Relaxed surfaces of Mn4Co2O11 (P-1)

Miller indices refer to the conventional cell with roughly a = 5.2 Å, b = 6.9 Å, c = 9.9 Å, alpha = 99.7°, beta = 67.2°, gamma = 108.2°. A slab's termination, or an adsorbate's site, needn't be the most stable one. Unless it was free, the lattice is the bulk crystal's, which may come from another functional.

A (010) slab with H added as an adsorbate (16 Co, 1 H, 32 Mn and 88 O atoms, net moment 1 μB), relaxed in r2SCAN with the first 102 atoms held:
137
Lattice="9.1869 0 0 -1.5859 10.2719 0 0 0 27.096" pbc="T T F"
O 7.387 4.859 5.868
O 6.595 9.995 5.868
O 7.146 2.026 6.41
O 4.676 3.904 6.414
O 6.353 7.162 6.41
O 3.883 9.04 6.414
Mn 6.453 0.366 6.483
Mn 5.661 5.502 6.483
O 4.747 1.062 6.771
O 3.954 6.198 6.771
Mn -0.44 4.995 6.871
Mn -1.233 10.131 6.871
Co 3.086 4.58 7.119
Co 2.293 9.715 7.119
O 2.625 2.731 7.15
O 1.832 7.867 7.15
O 2.191 0.14 7.308
O 1.398 5.276 7.308
O 0.2 1.455 7.629
O -0.593 6.591 7.629
Co 4.393 2.604 7.764
Co 3.6 7.74 7.764
Mn 7.615 2.134 8.128
O 8.472 3.805 8.143
Mn 6.822 7.27 8.128
O 7.679 8.941 8.143
O 6.981 0.375 8.187
O 6.188 5.51 8.187
Mn 1.881 1.629 8.46
Mn 1.088 6.765 8.46
O 6.022 2.862 8.605
O 5.229 7.998 8.605
O 3.896 4.243 8.82
O 3.103 9.379 8.82
O 3.61 1.782 9.308
O 2.817 6.918 9.308
O 1.456 3.139 9.475
O 0.663 8.275 9.475
Mn 5.65 4.377 9.608
Mn 4.857 9.513 9.608
O 1.314 0.446 9.927
O 0.521 5.582 9.927
O 8.204 2.158 9.957
Mn -0.189 3.848 9.972
O 7.411 7.294 9.957
Mn -0.982 8.984 9.972
Co 3.084 3.413 10.281
Co 2.291 8.549 10.281
O 7.286 4.621 10.397
O 6.493 9.757 10.397
O 6.02 0.753 10.602
O 5.227 5.889 10.602
O 4.924 3.282 11.006
O 4.131 8.418 11.006
Co 4.365 1.416 11.073
Co 3.572 6.552 11.073
O 2.704 4.941 11.246
O 1.911 10.077 11.246
Mn 7.689 1.05 11.373
Mn 6.896 6.186 11.373
Mn 1.842 0.458 11.703
O 2.7 2.183 11.659
O 0.293 3.908 11.744
Mn 1.049 5.594 11.703
O 1.907 7.319 11.659
O -0.5 9.044 11.744
O 0.182 1.278 12.196
O -0.611 6.414 12.196
O 7.255 2.533 12.4
O 6.462 7.669 12.4
O 4.738 1.628 12.937
Mn 5.596 3.353 12.893
O 6.351 5.039 12.852
O 3.945 6.764 12.937
Mn 4.803 8.489 12.893
O 5.558 10.175 12.852
Mn -0.251 2.761 13.223
Mn -1.044 7.897 13.223
O 3.941 4.006 13.35
O 3.148 9.142 13.35
Co 3.072 2.395 13.523
Co 2.279 7.531 13.523
O 2.513 0.53 13.59
O 1.72 5.666 13.59
O 1.418 3.059 13.994
O 0.625 8.195 13.994
O -0.642 4.327 14.199
O -1.434 9.462 14.199
Co 4.354 0.398 14.315
Co 3.561 5.534 14.315
O 8.42 1.653 14.639
Mn 6.834 5.099 14.624
O 7.627 6.789 14.639
Mn 6.041 10.235 14.624
O 6.124 3.365 14.669
O 5.331 8.501 14.669
Mn 0.995 4.57 14.988
Mn 0.202 9.706 14.988
O 5.982 0.672 15.121
O 5.189 5.808 15.121
O 3.828 2.029 15.288
O 3.035 7.165 15.288
O 2.745 4.711 15.779
O 1.96 9.833 15.773
O 1.412 0.949 15.983
O 0.608 6.076 16.012
Mn 4.757 7.315 16.129
Mn 5.591 2.174 16.154
O 0.442 3.431 16.401
O 7.344 5.186 16.425
Mn -1.006 6.789 16.409
O -0.318 8.558 16.411
O 6.589 10.244 16.44
Mn -0.196 1.676 16.476
Co 3.046 1.213 16.814
Co 2.256 6.34 16.832
O 7.229 2.282 16.999
O 6.447 7.504 16.961
O 5.241 3.65 17.305
O 4.454 8.811 17.295
O 4.022 6.216 17.44
O 4.804 1.069 17.454
Co 3.559 4.356 17.473
Co 2.77 9.509 17.477
Mn 6.291 9.088 17.717
O 2.694 2.747 17.811
Mn 7.05 3.941 17.808
O 1.897 7.876 17.845
Mn 0.96 3.448 18.108
Mn 0.213 8.63 18.11
O 0.285 1.782 18.187
O 1.971 5.049 18.187
O 1.151 10.173 18.174
O -0.56 6.865 18.276
H -0.099 6.045 18.55
O -0.612 4.2 18.715
O 7.683 9.22 18.702

A (010) slab with H added as an adsorbate (16 Co, 1 H, 32 Mn and 88 O atoms, net moment 1 μB), relaxed in r2SCAN with the first 102 atoms held:
137
Lattice="9.1869 0 0 -1.5859 10.2719 0 0 0 27.096" pbc="T T F"
O 7.387 4.859 5.868
O 6.595 9.995 5.868
O 7.146 2.026 6.41
O 4.676 3.904 6.414
O 6.353 7.162 6.41
O 3.883 9.04 6.414
Mn 6.453 0.366 6.483
Mn 5.661 5.502 6.483
O 4.747 1.062 6.771
O 3.954 6.198 6.771
Mn -0.44 4.995 6.871
Mn -1.233 10.131 6.871
Co 3.086 4.58 7.119
Co 2.293 9.715 7.119
O 2.625 2.731 7.15
O 1.832 7.867 7.15
O 2.191 0.14 7.308
O 1.398 5.276 7.308
O 0.2 1.455 7.629
O -0.593 6.591 7.629
Co 4.393 2.604 7.764
Co 3.6 7.74 7.764
Mn 7.615 2.134 8.128
O 8.472 3.805 8.143
Mn 6.822 7.27 8.128
O 7.679 8.941 8.143
O 6.981 0.375 8.187
O 6.188 5.51 8.187
Mn 1.881 1.629 8.46
Mn 1.088 6.765 8.46
O 6.022 2.862 8.605
O 5.229 7.998 8.605
O 3.896 4.243 8.82
O 3.103 9.379 8.82
O 3.61 1.782 9.308
O 2.817 6.918 9.308
O 1.456 3.139 9.475
O 0.663 8.275 9.475
Mn 5.65 4.377 9.608
Mn 4.857 9.513 9.608
O 1.314 0.446 9.927
O 0.521 5.582 9.927
O 8.204 2.158 9.957
Mn -0.189 3.848 9.972
O 7.411 7.294 9.957
Mn -0.982 8.984 9.972
Co 3.084 3.413 10.281
Co 2.291 8.549 10.281
O 7.286 4.621 10.397
O 6.493 9.757 10.397
O 6.02 0.753 10.602
O 5.227 5.889 10.602
O 4.924 3.282 11.006
O 4.131 8.418 11.006
Co 4.365 1.416 11.073
Co 3.572 6.552 11.073
O 2.704 4.941 11.246
O 1.911 10.077 11.246
Mn 7.689 1.05 11.373
Mn 6.896 6.186 11.373
Mn 1.842 0.458 11.703
O 2.7 2.183 11.659
O 0.293 3.908 11.744
Mn 1.049 5.594 11.703
O 1.907 7.319 11.659
O -0.5 9.044 11.744
O 0.182 1.278 12.196
O -0.611 6.414 12.196
O 7.255 2.533 12.4
O 6.462 7.669 12.4
O 4.738 1.628 12.937
Mn 5.596 3.353 12.893
O 6.351 5.039 12.852
O 3.945 6.764 12.937
Mn 4.803 8.489 12.893
O 5.558 10.175 12.852
Mn -0.251 2.761 13.223
Mn -1.044 7.897 13.223
O 3.941 4.006 13.35
O 3.148 9.142 13.35
Co 3.072 2.395 13.523
Co 2.279 7.531 13.523
O 2.513 0.53 13.59
O 1.72 5.666 13.59
O 1.418 3.059 13.994
O 0.625 8.195 13.994
O -0.642 4.327 14.199
O -1.434 9.462 14.199
Co 4.354 0.398 14.315
Co 3.561 5.534 14.315
O 8.42 1.653 14.639
Mn 6.834 5.099 14.624
O 7.627 6.789 14.639
Mn 6.041 10.235 14.624
O 6.124 3.365 14.669
O 5.331 8.501 14.669
Mn 0.995 4.57 14.988
Mn 0.202 9.706 14.988
O 5.982 0.672 15.121
O 5.189 5.808 15.121
O 3.828 2.029 15.288
O 3.035 7.165 15.288
O 2.753 4.717 15.8
O 1.955 9.834 15.769
O 1.41 0.938 15.989
O 0.623 6.089 15.983
Mn 5.549 2.165 16.137
Mn 4.835 7.384 16.069
O 8.143 0.035 16.421
O 0.453 3.432 16.401
O 7.364 5.113 16.445
O -0.341 8.562 16.408
Mn -0.196 1.65 16.452
Mn -0.992 6.811 16.48
Co 3.039 1.188 16.828
Co 2.231 6.321 16.812
O 7.225 2.35 16.965
O 6.435 7.441 16.971
O 5.219 3.64 17.312
O 4.444 8.762 17.301
O 4.808 1.061 17.441
Co 3.511 4.278 17.517
O 4.055 6.202 17.48
Co 2.748 9.476 17.464
Mn 7.062 3.936 17.714
O 2.657 2.71 17.832
O 1.902 7.857 17.835
Mn 6.267 9.095 17.812
Mn 0.926 3.423 18.11
Mn 0.143 8.591 18.123
O 0.262 1.777 18.191
O 1.951 5.02 18.179
O -0.519 6.903 18.186
O 1.183 10.161 18.173
H 4.055 6.677 18.323
O 8.419 4.084 18.727
O -1.428 9.274 18.732

A (010) slab (16 Co, 32 Mn and 88 O atoms), relaxed in r2SCAN with the first 102 atoms held:
136
Lattice="9.1869 0 0 -1.5859 10.2719 0 0 0 27.096" pbc="T T F"
O 7.387 4.859 5.868
O 6.595 9.995 5.868
O 7.146 2.026 6.41
O 4.676 3.904 6.414
O 6.353 7.162 6.41
O 3.883 9.04 6.414
Mn 6.453 0.366 6.483
Mn 5.661 5.502 6.483
O 4.747 1.062 6.771
O 3.954 6.198 6.771
Mn -0.44 4.995 6.871
Mn -1.233 10.131 6.871
Co 3.086 4.58 7.119
Co 2.293 9.715 7.119
O 2.625 2.731 7.15
O 1.832 7.867 7.15
O 2.191 0.14 7.308
O 1.398 5.276 7.308
O 0.2 1.455 7.629
O -0.593 6.591 7.629
Co 4.393 2.604 7.764
Co 3.6 7.74 7.764
Mn 7.615 2.134 8.128
O 8.472 3.805 8.143
Mn 6.822 7.27 8.128
O 7.679 8.941 8.143
O 6.981 0.375 8.187
O 6.188 5.51 8.187
Mn 1.881 1.629 8.46
Mn 1.088 6.765 8.46
O 6.022 2.862 8.605
O 5.229 7.998 8.605
O 3.896 4.243 8.82
O 3.103 9.379 8.82
O 3.61 1.782 9.308
O 2.817 6.918 9.308
O 1.456 3.139 9.475
O 0.663 8.275 9.475
Mn 5.65 4.377 9.608
Mn 4.857 9.513 9.608
O 1.314 0.446 9.927
O 0.521 5.582 9.927
O 8.204 2.158 9.957
Mn -0.189 3.848 9.972
O 7.411 7.294 9.957
Mn -0.982 8.984 9.972
Co 3.084 3.413 10.281
Co 2.291 8.549 10.281
O 7.286 4.621 10.397
O 6.493 9.757 10.397
O 6.02 0.753 10.602
O 5.227 5.889 10.602
O 4.924 3.282 11.006
O 4.131 8.418 11.006
Co 4.365 1.416 11.073
Co 3.572 6.552 11.073
O 2.704 4.941 11.246
O 1.911 10.077 11.246
Mn 7.689 1.05 11.373
Mn 6.896 6.186 11.373
Mn 1.842 0.458 11.703
O 2.7 2.183 11.659
O 0.293 3.908 11.744
Mn 1.049 5.594 11.703
O 1.907 7.319 11.659
O -0.5 9.044 11.744
O 0.182 1.278 12.196
O -0.611 6.414 12.196
O 7.255 2.533 12.4
O 6.462 7.669 12.4
O 4.738 1.628 12.937
Mn 5.596 3.353 12.893
O 6.351 5.039 12.852
O 3.945 6.764 12.937
Mn 4.803 8.489 12.893
O 5.558 10.175 12.852
Mn -0.251 2.761 13.223
Mn -1.044 7.897 13.223
O 3.941 4.006 13.35
O 3.148 9.142 13.35
Co 3.072 2.395 13.523
Co 2.279 7.531 13.523
O 2.513 0.53 13.59
O 1.72 5.666 13.59
O 1.418 3.059 13.994
O 0.625 8.195 13.994
O -0.642 4.327 14.199
O -1.434 9.462 14.199
Co 4.354 0.398 14.315
Co 3.561 5.534 14.315
O 8.42 1.653 14.639
Mn 6.834 5.099 14.624
O 7.627 6.789 14.639
Mn 6.041 10.235 14.624
O 6.124 3.365 14.669
O 5.331 8.501 14.669
Mn 0.995 4.57 14.988
Mn 0.202 9.706 14.988
O 5.982 0.672 15.121
O 5.189 5.808 15.121
O 3.828 2.029 15.288
O 3.035 7.165 15.288
O 2.749 4.704 15.776
O 1.957 9.839 15.776
O 1.415 0.948 15.992
O 0.622 6.084 15.992
Mn 5.557 2.182 16.136
Mn 4.763 7.318 16.136
O 0.457 3.436 16.409
O -0.336 8.572 16.409
O 8.152 0.006 16.453
Mn -0.177 1.676 16.468
O 7.358 5.142 16.453
Mn -0.971 6.813 16.468
Co 3.045 1.207 16.832
Co 2.252 6.343 16.833
O 7.238 2.358 16.966
O 6.444 7.495 16.966
O 5.247 3.67 17.29
O 4.453 8.806 17.29
O 4.812 1.08 17.446
O 4.019 6.215 17.446
Co 3.559 4.367 17.477
Co 2.765 9.503 17.477
Mn 7.085 3.952 17.727
Mn 6.291 9.088 17.727
O 2.691 2.749 17.825
O 1.898 7.885 17.826
Mn 0.984 3.447 18.114
Mn 0.191 8.583 18.114
O 0.291 1.787 18.186
O 1.971 5.042 18.183
O -0.503 6.923 18.186
O 1.177 10.178 18.183
O 8.445 4.091 18.729
O 7.652 9.228 18.729

A (010) slab (16 Co, 32 Mn and 88 O atoms), relaxed in HSE06+D4 with the first 102 atoms held:
136
Lattice="9.1869 0 0 -1.5859 10.2719 0 0 0 27.096" pbc="T T F"
O 7.387 4.859 5.868
O 6.595 9.995 5.868
O 7.146 2.026 6.41
O 4.676 3.904 6.414
O 6.353 7.162 6.41
O 3.883 9.04 6.414
Mn 6.453 0.366 6.483
Mn 5.661 5.502 6.483
O 4.747 1.062 6.771
O 3.954 6.198 6.771
Mn -0.44 4.995 6.871
Mn -1.233 10.131 6.871
Co 3.086 4.58 7.119
Co 2.293 9.715 7.119
O 2.625 2.731 7.15
O 1.832 7.867 7.15
O 2.191 0.14 7.308
O 1.398 5.276 7.308
O 0.2 1.455 7.629
O -0.593 6.591 7.629
Co 4.393 2.604 7.764
Co 3.6 7.74 7.764
Mn 7.615 2.134 8.128
O 8.472 3.805 8.143
Mn 6.822 7.27 8.128
O 7.679 8.941 8.143
O 6.981 0.375 8.187
O 6.188 5.51 8.187
Mn 1.881 1.629 8.46
Mn 1.088 6.765 8.46
O 6.022 2.862 8.605
O 5.229 7.998 8.605
O 3.896 4.243 8.82
O 3.103 9.379 8.82
O 3.61 1.782 9.308
O 2.817 6.918 9.308
O 1.456 3.139 9.475
O 0.663 8.275 9.475
Mn 5.65 4.377 9.608
Mn 4.857 9.513 9.608
O 1.314 0.446 9.927
O 0.521 5.582 9.927
O 8.204 2.158 9.957
Mn -0.189 3.848 9.972
O 7.411 7.294 9.957
Mn -0.982 8.984 9.972
Co 3.084 3.413 10.281
Co 2.291 8.549 10.281
O 7.286 4.621 10.397
O 6.493 9.757 10.397
O 6.02 0.753 10.602
O 5.227 5.889 10.602
O 4.924 3.282 11.006
O 4.131 8.418 11.006
Co 4.365 1.416 11.073
Co 3.572 6.552 11.073
O 2.704 4.941 11.246
O 1.911 10.077 11.246
Mn 7.689 1.05 11.373
Mn 6.896 6.186 11.373
Mn 1.842 0.458 11.703
O 2.7 2.183 11.659
O 0.293 3.908 11.744
Mn 1.049 5.594 11.703
O 1.907 7.319 11.659
O -0.5 9.044 11.744
O 0.182 1.278 12.196
O -0.611 6.414 12.196
O 7.255 2.533 12.4
O 6.462 7.669 12.4
O 4.738 1.628 12.937
Mn 5.596 3.353 12.893
O 6.351 5.039 12.852
O 3.945 6.764 12.937
Mn 4.803 8.489 12.893
O 5.558 10.175 12.852
Mn -0.251 2.761 13.223
Mn -1.044 7.897 13.223
O 3.941 4.006 13.35
O 3.148 9.142 13.35
Co 3.072 2.395 13.523
Co 2.279 7.531 13.523
O 2.513 0.53 13.59
O 1.72 5.666 13.59
O 1.418 3.059 13.994
O 0.625 8.195 13.994
O -0.642 4.327 14.199
O -1.434 9.462 14.199
Co 4.354 0.398 14.315
Co 3.561 5.534 14.315
O 8.42 1.653 14.639
Mn 6.834 5.099 14.624
O 7.627 6.789 14.639
Mn 6.041 10.235 14.624
O 6.124 3.365 14.669
O 5.331 8.501 14.669
Mn 0.995 4.57 14.988
Mn 0.202 9.706 14.988
O 5.982 0.672 15.121
O 5.189 5.808 15.121
O 3.828 2.029 15.288
O 3.035 7.165 15.288
O 2.731 4.715 15.767
O 1.938 9.851 15.767
O 1.401 0.93 15.98
O 0.608 6.066 15.98
Mn 5.55 2.173 16.122
Mn 4.757 7.309 16.122
O 8.149 0.014 16.434
Mn -0.18 1.672 16.445
O 0.467 3.421 16.394
O 7.356 5.15 16.434
Mn -0.973 6.808 16.445
O -0.326 8.556 16.394
Co 3.049 1.183 16.803
Co 2.256 6.319 16.803
O 7.238 2.355 16.935
O 6.445 7.491 16.935
O 5.259 3.654 17.258
O 4.466 8.79 17.258
O 4.812 1.076 17.411
O 4.019 6.212 17.411
Co 3.566 4.358 17.468
Co 2.773 9.494 17.468
Mn 7.102 3.941 17.695
Mn 6.309 9.076 17.695
O 2.688 2.746 17.797
O 1.895 7.882 17.797
Mn 1.015 3.428 18.079
Mn 0.222 8.564 18.079
O 0.293 1.793 18.153
O 1.988 5.021 18.163
O -0.5 6.929 18.153
O 1.195 10.157 18.163
O 8.438 4.076 18.691
O 7.645 9.212 18.691

A (010) slab with H added as an adsorbate (16 Co, 1 H, 32 Mn and 88 O atoms, net moment 1 μB), relaxed in HSE06+D4 with the first 102 atoms held:
137
Lattice="9.1869 0 0 -1.5859 10.2719 0 0 0 27.096" pbc="T T F"
O 7.387 4.859 5.868
O 6.595 9.995 5.868
O 7.146 2.026 6.41
O 4.676 3.904 6.414
O 6.353 7.162 6.41
O 3.883 9.04 6.414
Mn 6.453 0.366 6.483
Mn 5.661 5.502 6.483
O 4.747 1.062 6.771
O 3.954 6.198 6.771
Mn -0.44 4.995 6.871
Mn -1.233 10.131 6.871
Co 3.086 4.58 7.119
Co 2.293 9.715 7.119
O 2.625 2.731 7.15
O 1.832 7.867 7.15
O 2.191 0.14 7.308
O 1.398 5.276 7.308
O 0.2 1.455 7.629
O -0.593 6.591 7.629
Co 4.393 2.604 7.764
Co 3.6 7.74 7.764
Mn 7.615 2.134 8.128
O 8.472 3.805 8.143
Mn 6.822 7.27 8.128
O 7.679 8.941 8.143
O 6.981 0.375 8.187
O 6.188 5.51 8.187
Mn 1.881 1.629 8.46
Mn 1.088 6.765 8.46
O 6.022 2.862 8.605
O 5.229 7.998 8.605
O 3.896 4.243 8.82
O 3.103 9.379 8.82
O 3.61 1.782 9.308
O 2.817 6.918 9.308
O 1.456 3.139 9.475
O 0.663 8.275 9.475
Mn 5.65 4.377 9.608
Mn 4.857 9.513 9.608
O 1.314 0.446 9.927
O 0.521 5.582 9.927
O 8.204 2.158 9.957
Mn -0.189 3.848 9.972
O 7.411 7.294 9.957
Mn -0.982 8.984 9.972
Co 3.084 3.413 10.281
Co 2.291 8.549 10.281
O 7.286 4.621 10.397
O 6.493 9.757 10.397
O 6.02 0.753 10.602
O 5.227 5.889 10.602
O 4.924 3.282 11.006
O 4.131 8.418 11.006
Co 4.365 1.416 11.073
Co 3.572 6.552 11.073
O 2.704 4.941 11.246
O 1.911 10.077 11.246
Mn 7.689 1.05 11.373
Mn 6.896 6.186 11.373
Mn 1.842 0.458 11.703
O 2.7 2.183 11.659
O 0.293 3.908 11.744
Mn 1.049 5.594 11.703
O 1.907 7.319 11.659
O -0.5 9.044 11.744
O 0.182 1.278 12.196
O -0.611 6.414 12.196
O 7.255 2.533 12.4
O 6.462 7.669 12.4
O 4.738 1.628 12.937
Mn 5.596 3.353 12.893
O 6.351 5.039 12.852
O 3.945 6.764 12.937
Mn 4.803 8.489 12.893
O 5.558 10.175 12.852
Mn -0.251 2.761 13.223
Mn -1.044 7.897 13.223
O 3.941 4.006 13.35
O 3.148 9.142 13.35
Co 3.072 2.395 13.523
Co 2.279 7.531 13.523
O 2.513 0.53 13.59
O 1.72 5.666 13.59
O 1.418 3.059 13.994
O 0.625 8.195 13.994
O -0.642 4.327 14.199
O -1.434 9.462 14.199
Co 4.354 0.398 14.315
Co 3.561 5.534 14.315
O 8.42 1.653 14.639
Mn 6.834 5.099 14.624
O 7.627 6.789 14.639
Mn 6.041 10.235 14.624
O 6.124 3.365 14.669
O 5.331 8.501 14.669
Mn 0.995 4.57 14.988
Mn 0.202 9.706 14.988
O 5.982 0.672 15.121
O 5.189 5.808 15.121
O 3.828 2.029 15.288
O 3.035 7.165 15.288
O 2.727 4.723 15.769
O 1.941 9.845 15.767
O 1.398 0.93 15.973
O 0.596 6.062 15.994
Mn 5.59 2.161 16.143
Mn 4.751 7.306 16.114
O 0.449 3.418 16.381
O 7.344 5.207 16.404
Mn -1.006 6.783 16.388
O -0.303 8.546 16.406
O 6.591 10.248 16.422
Mn -0.205 1.676 16.458
Co 3.045 1.194 16.787
Co 2.262 6.315 16.803
O 6.449 7.506 16.925
O 7.23 2.266 16.97
O 5.257 3.629 17.28
O 4.467 8.797 17.264
O 4.803 1.056 17.419
O 4.026 6.211 17.402
Co 3.564 4.339 17.463
Co 2.778 9.499 17.463
Mn 6.312 9.078 17.686
O 2.688 2.742 17.784
Mn 7.054 3.934 17.79
O 1.899 7.873 17.816
Mn 0.977 3.452 18.074
Mn 0.245 8.6 18.082
O 0.273 1.806 18.158
O 2 5.032 18.162
O -0.556 6.854 18.222
O 1.159 10.137 18.159
H -0.234 5.968 18.521
O -0.584 4.245 18.659
O 7.682 9.196 18.667
